Relaxed structures: F-43m GaAs(110) on Pm-3m BaSnO3(100)

3 cells of GaAs(110) on 4 of BaSnO3(100), with [001] along [011]; the film is strained by +3.2% and −2.7% in the plane and −0.5% along its normal. The learned potential PET-MAD placed the film on the substrate, for up to three pairs of terminations. DFT then relaxed up to 6 Å on each side of the interface, with the rest of the substrate held and the rest of the film rigid, and the same atoms of each slab alone.

The interface (36 As, 20 Ba, 36 Ga, 60 O and 20 Sn atoms), relaxed in r2SCAN+rVV10:
172
Lattice="4.1233 4.1233 0 -8.2465 8.2465 0 0 0 57.6" pbc="T T F"
O 2.059 2.06 7.288
O -2.065 6.183 7.288
O 2.059 6.183 7.288
O -2.065 10.307 7.288
Ba -4.122 4.122 7.412
Ba 0.001 4.122 7.412
Ba -8.245 8.245 7.412
Ba -4.122 8.245 7.412
O 0 2.06 9.348
Sn 2.06 2.059 9.327
O -2.061 4.122 9.348
O 2.062 4.122 9.348
O -4.123 6.183 9.348
Sn -2.063 6.183 9.327
O 0 6.183 9.348
Sn 2.061 6.183 9.327
O -6.184 8.245 9.348
O -2.061 8.245 9.348
O -4.123 10.306 9.348
Sn -2.063 10.306 9.327
O -2.063 2.062 11.398
O 2.061 2.062 11.398
Ba -0.003 4.12 11.427
Ba 4.121 4.12 11.427
O -6.186 6.185 11.398
O -2.063 6.185 11.398
Ba -4.126 8.244 11.427
Ba -0.002 8.244 11.427
Sn -2.062 2.062 13.461
O 0 2.062 13.461
Sn 2.062 2.062 13.461
O -2.062 4.123 13.461
O 2.062 4.123 13.461
Sn -6.185 6.185 13.461
O -4.123 6.185 13.461
Sn -2.062 6.185 13.461
O 0 6.185 13.461
O -6.185 8.246 13.461
O -2.062 8.246 13.461
O -4.123 10.308 13.461
Ba 0 0 15.522
O -2.062 2.062 15.522
O 2.062 2.062 15.522
Ba -4.123 4.123 15.522
Ba 0 4.123 15.522
O -6.185 6.185 15.522
O -2.062 6.185 15.522
Ba -4.123 8.246 15.522
Sn -2.062 2.062 17.584
O 0 2.062 17.584
Sn 2.062 2.062 17.584
O -2.062 4.123 17.584
O 2.062 4.123 17.584
Sn -6.185 6.185 17.584
O -4.123 6.185 17.584
Sn -2.062 6.185 17.584
O 0 6.185 17.584
O -6.185 8.246 17.584
O -2.062 8.246 17.584
O -4.123 10.308 17.584
Ba 0 0 19.646
O -2.062 2.062 19.646
O 2.062 2.062 19.646
Ba -4.123 4.123 19.646
Ba 0 4.123 19.646
O -6.185 6.185 19.646
O -2.062 6.185 19.646
Ba -4.123 8.246 19.646
O 2.061 4.121 21.628
O -0.023 6.193 21.586
O -4.103 10.302 21.612
O -2.082 4.149 21.738
Sn -2.047 6.199 21.72
Sn 2.044 6.183 21.676
O -6.151 8.231 21.725
O -2.05 8.247 21.704
Sn -6.165 10.309 21.698
Sn -2.069 10.303 21.74
O -0.001 2.061 21.753
O -4.112 6.191 21.836
Ba 0.012 4.135 23.668
O 1.769 6.157 23.663
O -5.964 10.348 23.727
Ba -4.089 12.32 23.708
Ba -4.108 8.269 23.776
Ba -0.033 8.276 23.773
O -1.826 6.332 23.92
O -2.24 10.184 23.892
O -0.028 2.063 25.287
O -2.038 4.014 25.493
O 2.152 4.119 25.535
O -4.108 6.233 25.502
O -6.148 8.354 25.491
Sn -1.956 2.008 25.63
Sn 1.932 2.115 25.772
Sn -2.17 5.955 25.922
Sn -6.089 6.394 25.996
O 0.361 6.009 26.485
O -1.931 8.483 26.514
O -4.064 10.552 26.481
Ga 0.429 5.088 28.134
As 1.171 2.755 28.251
As -4.801 7.937 28.277
Ga -2.379 8.038 28.299
Ga -4.682 10.38 28.297
As -1.861 5.673 28.498
As 1.652 6.118 30.047
Ga -0.041 1.632 30.073
Ga -2.993 4.35 30.199
As -3.802 11.597 30.218
As -1.228 8.934 30.259
Ga -5.537 7.206 30.395
As 0.891 2.673 32.125
Ga 0.617 5.105 32.094
As -1.829 5.4 32.13
Ga -2.165 7.805 32.194
Ga -4.942 10.641 32.162
As -4.535 8.249 32.288
Ga -0.103 1.663 34.146
Ga -2.852 4.412 34.146
As 1.604 6.119 34.146
Ga -5.601 7.161 34.146
As -1.145 8.867 34.146
As -3.894 11.616 34.146
As 0.917 2.683 36.133
Ga 0.584 5.099 36.133
As -1.832 5.431 36.133
Ga -2.165 7.848 36.133
As -4.581 8.18 36.133
Ga -4.914 10.597 36.133
Ga -0.103 1.663 38.119
Ga -2.852 4.412 38.119
As 1.604 6.119 38.119
Ga -5.601 7.161 38.119
As -1.145 8.867 38.119
As -3.894 11.616 38.119
As 0.917 2.683 40.106
Ga 0.584 5.099 40.105
As -1.832 5.431 40.106
Ga -2.165 7.848 40.105
As -4.581 8.18 40.106
Ga -4.914 10.597 40.105
Ga -0.103 1.663 42.092
Ga -2.852 4.412 42.092
As 1.604 6.119 42.092
Ga -5.601 7.161 42.092
As -1.145 8.867 42.092
As -3.894 11.616 42.092
As 0.917 2.683 44.079
Ga 0.584 5.099 44.078
As -1.832 5.431 44.079
Ga -2.165 7.848 44.078
As -4.581 8.18 44.079
Ga -4.914 10.597 44.078
Ga -0.112 1.65 46.047
Ga -2.861 4.399 46.047
Ga -5.61 7.148 46.047
As 1.587 6.098 46.078
As -1.162 8.846 46.078
As -3.911 11.595 46.078
As 0.928 2.686 48.032
As -1.821 5.435 48.032
As -4.569 8.184 48.032
Ga 0.599 5.105 48.134
Ga -2.15 7.854 48.134
Ga -4.899 10.602 48.134
Ga -0.389 1.373 49.578
Ga -3.138 4.122 49.578
Ga -5.887 6.871 49.578
As 1.489 5.999 50.261
As -1.26 8.748 50.261
As -4.009 11.497 50.261

The strained slab of F-43m GaAs(110) alone (36 As and 36 Ga atoms), relaxed in r2SCAN+rVV10:
72
Lattice="4.1233 4.1233 0 -8.2465 8.2465 0 0 0 35.84" pbc="T T F"
As 0.822 2.608 6.773
As -1.927 5.357 6.772
As -4.676 8.106 6.773
Ga 0.318 4.854 7.453
Ga -2.431 7.602 7.453
Ga -5.18 10.351 7.453
Ga -0.067 1.714 8.898
Ga -2.816 4.463 8.898
Ga -5.565 7.212 8.898
As 1.636 6.167 8.997
As -1.113 8.916 8.997
As -3.862 11.665 8.997
As 0.924 2.709 10.953
Ga 0.599 5.133 10.984
As -1.825 5.458 10.953
Ga -2.15 7.882 10.984
As -4.574 8.207 10.953
Ga -4.899 10.631 10.984
Ga -0.082 1.708 12.953
Ga -2.83 4.457 12.953
As 1.626 6.164 12.953
Ga -5.579 7.206 12.953
As -1.123 8.913 12.953
As -3.872 11.662 12.953
As 0.939 2.728 14.939
Ga 0.605 5.144 14.939
As -1.81 5.477 14.939
Ga -2.143 7.893 14.939
As -4.559 8.226 14.939
Ga -4.892 10.642 14.939
Ga -0.082 1.708 16.926
Ga -2.83 4.457 16.926
As 1.626 6.164 16.926
Ga -5.579 7.206 16.926
As -1.123 8.913 16.926
As -3.872 11.662 16.926
As 0.939 2.728 18.912
Ga 0.605 5.144 18.912
As -1.81 5.477 18.912
Ga -2.143 7.893 18.912
As -4.559 8.226 18.912
Ga -4.892 10.642 18.912
Ga -0.082 1.708 20.899
Ga -2.83 4.457 20.899
As 1.626 6.164 20.899
Ga -5.579 7.206 20.899
As -1.123 8.913 20.899
As -3.872 11.662 20.899
As 0.939 2.728 22.885
Ga 0.605 5.144 22.885
As -1.81 5.477 22.885
Ga -2.143 7.893 22.885
As -4.559 8.226 22.885
Ga -4.892 10.642 22.885
Ga -0.09 1.695 24.853
Ga -2.839 4.444 24.853
As 1.609 6.143 24.885
Ga -5.588 7.193 24.853
As -1.14 8.892 24.885
As -3.889 11.641 24.885
As 0.95 2.732 26.839
As -1.799 5.481 26.839
As -4.548 8.229 26.839
Ga 0.621 5.15 26.941
Ga -2.128 7.899 26.941
Ga -4.877 10.648 26.941
Ga -0.367 1.419 28.384
Ga -3.116 4.168 28.384
Ga -5.865 6.917 28.384
As 1.511 6.045 29.067
As -1.238 8.794 29.067
As -3.987 11.543 29.067

The interface (36 As, 20 Ba, 36 Ga, 60 O and 20 Sn atoms), relaxed in r2SCAN+rVV10:
172
Lattice="4.1233 4.1233 0 -8.2465 8.2465 0 0 0 57.6" pbc="T T F"
O -0.001 2.059 6.855
Sn 2.06 2.06 6.873
O -2.059 4.122 6.855
O 2.064 4.122 6.855
O -4.124 6.182 6.855
Sn -2.063 6.184 6.873
O -0.001 6.182 6.855
Sn 2.06 6.184 6.873
O -6.182 8.245 6.855
O -2.059 8.245 6.855
O -4.124 10.306 6.855
Sn -2.063 10.307 6.873
Ba -0.002 4.12 8.846
Ba -4.125 8.243 8.846
Ba -0.002 8.243 8.846
Ba -4.125 12.366 8.846
O 2.062 2.061 8.899
O -2.062 6.184 8.899
O 2.062 6.184 8.899
O -2.062 10.307 8.899
O 0.001 2.061 10.956
O -2.059 4.122 10.956
O 2.064 4.122 10.956
O -4.122 6.184 10.956
Sn -2.061 6.183 10.961
O 0.001 6.184 10.956
Sn 2.062 6.183 10.961
O -6.183 8.245 10.956
O -2.059 8.245 10.956
Sn -6.184 10.306 10.961
O -4.123 10.308 10.956
Sn -2.061 10.306 10.961
Ba 0 0 13.016
O -2.062 2.062 13.016
O 2.062 2.062 13.016
Ba -4.123 4.123 13.016
Ba 0 4.123 13.016
O -6.185 6.185 13.016
O -2.062 6.185 13.016
Ba -4.123 8.246 13.016
Sn -2.062 2.062 15.078
O 0 2.062 15.078
Sn 2.062 2.062 15.078
O -2.062 4.123 15.078
O 2.062 4.123 15.078
Sn -6.185 6.185 15.078
O -4.123 6.185 15.078
Sn -2.062 6.185 15.078
O 0 6.185 15.078
O -6.185 8.246 15.078
O -2.062 8.246 15.078
O -4.123 10.308 15.078
Ba 0 0 17.139
O -2.062 2.062 17.139
O 2.062 2.062 17.139
Ba -4.123 4.123 17.139
Ba 0 4.123 17.139
O -6.185 6.185 17.139
O -2.062 6.185 17.139
Ba -4.123 8.246 17.139
Sn -2.062 2.062 19.201
O 0 2.062 19.201
Sn 2.062 2.062 19.201
O -2.062 4.123 19.201
O 2.062 4.123 19.201
Sn -6.185 6.185 19.201
O -4.123 6.185 19.201
Sn -2.062 6.185 19.201
O 0 6.185 19.201
O -6.185 8.246 19.201
O -2.062 8.246 19.201
O -4.123 10.308 19.201
Ba 0.002 0.003 21.249
Ba -4.122 4.125 21.243
Ba 0.002 4.122 21.24
Ba -4.125 8.249 21.239
O -2.045 2.065 21.263
O 2.053 2.056 21.265
O -6.181 6.202 21.262
O -2.07 6.176 21.255
O 0.007 2.061 23.343
O -2.057 4.127 23.316
O 2.064 4.123 23.306
Sn -6.185 6.185 23.338
O -4.121 6.184 23.315
Sn -2.059 6.189 23.33
O -0.001 6.188 23.277
Sn 2.06 6.185 23.34
O -2.066 8.247 23.274
O -6.181 8.254 23.338
O -4.124 10.319 23.3
Sn 2.069 2.07 23.35
Ba -0.002 4.134 25.227
Ba -4.114 8.251 25.221
Ba 0.015 0.015 25.294
Ba -0.005 8.243 25.257
O -2.031 6.218 25.373
O 2.023 6.173 25.369
O -6.153 10.334 25.408
O -2.078 10.271 25.366
As -0.055 2.577 28.43
As -2.771 5.354 28.389
As -5.552 8.071 28.436
Ga -6.031 10.343 29.018
Ga -0.546 4.831 29.11
Ga -3.293 7.582 29.103
Ga -3.666 4.459 30.525
Ga -0.94 1.696 30.556
As 0.765 6.155 30.639
Ga -6.434 7.187 30.56
As -1.971 8.893 30.636
As -4.728 11.648 30.602
As 0.061 2.69 32.589
Ga -0.274 5.111 32.624
As -2.694 5.434 32.589
Ga -3.016 7.854 32.623
As -5.437 8.19 32.59
Ga -5.763 10.613 32.605
Ga -0.95 1.681 34.586
Ga -3.699 4.43 34.586
As 0.758 6.137 34.586
Ga -6.448 7.179 34.586
As -1.991 8.886 34.586
As -4.74 11.635 34.586
As 0.071 2.701 36.573
Ga -0.263 5.117 36.573
As -2.678 5.45 36.573
Ga -3.012 7.866 36.573
As -5.427 8.199 36.573
Ga -5.76 10.615 36.573
Ga -0.95 1.681 38.559
Ga -3.699 4.43 38.559
As 0.758 6.137 38.559
Ga -6.448 7.179 38.559
As -1.991 8.886 38.559
As -4.74 11.635 38.559
As 0.071 2.701 40.546
Ga -0.263 5.117 40.545
As -2.678 5.45 40.546
Ga -3.012 7.866 40.545
As -5.427 8.199 40.546
Ga -5.76 10.615 40.545
Ga -0.95 1.681 42.532
Ga -3.699 4.43 42.532
As 0.758 6.137 42.532
Ga -6.448 7.179 42.532
As -1.991 8.886 42.532
As -4.74 11.635 42.532
As 0.071 2.701 44.519
Ga -0.263 5.117 44.519
As -2.678 5.45 44.519
Ga -3.012 7.866 44.519
As -5.427 8.199 44.519
Ga -5.76 10.615 44.519
Ga -0.958 1.668 46.487
Ga -3.707 4.417 46.487
As 0.741 6.116 46.519
Ga -6.456 7.166 46.487
As -2.008 8.865 46.519
As -4.757 11.614 46.519
As 0.082 2.704 48.472
As -2.667 5.453 48.472
As -5.416 8.202 48.472
Ga -0.247 5.123 48.574
Ga -2.996 7.872 48.574
Ga -5.745 10.621 48.574
Ga -1.235 1.392 50.018
Ga -3.984 4.141 50.018
Ga -6.733 6.889 50.018
As 0.642 6.018 50.701
As -2.106 8.767 50.701
As -4.855 11.515 50.701
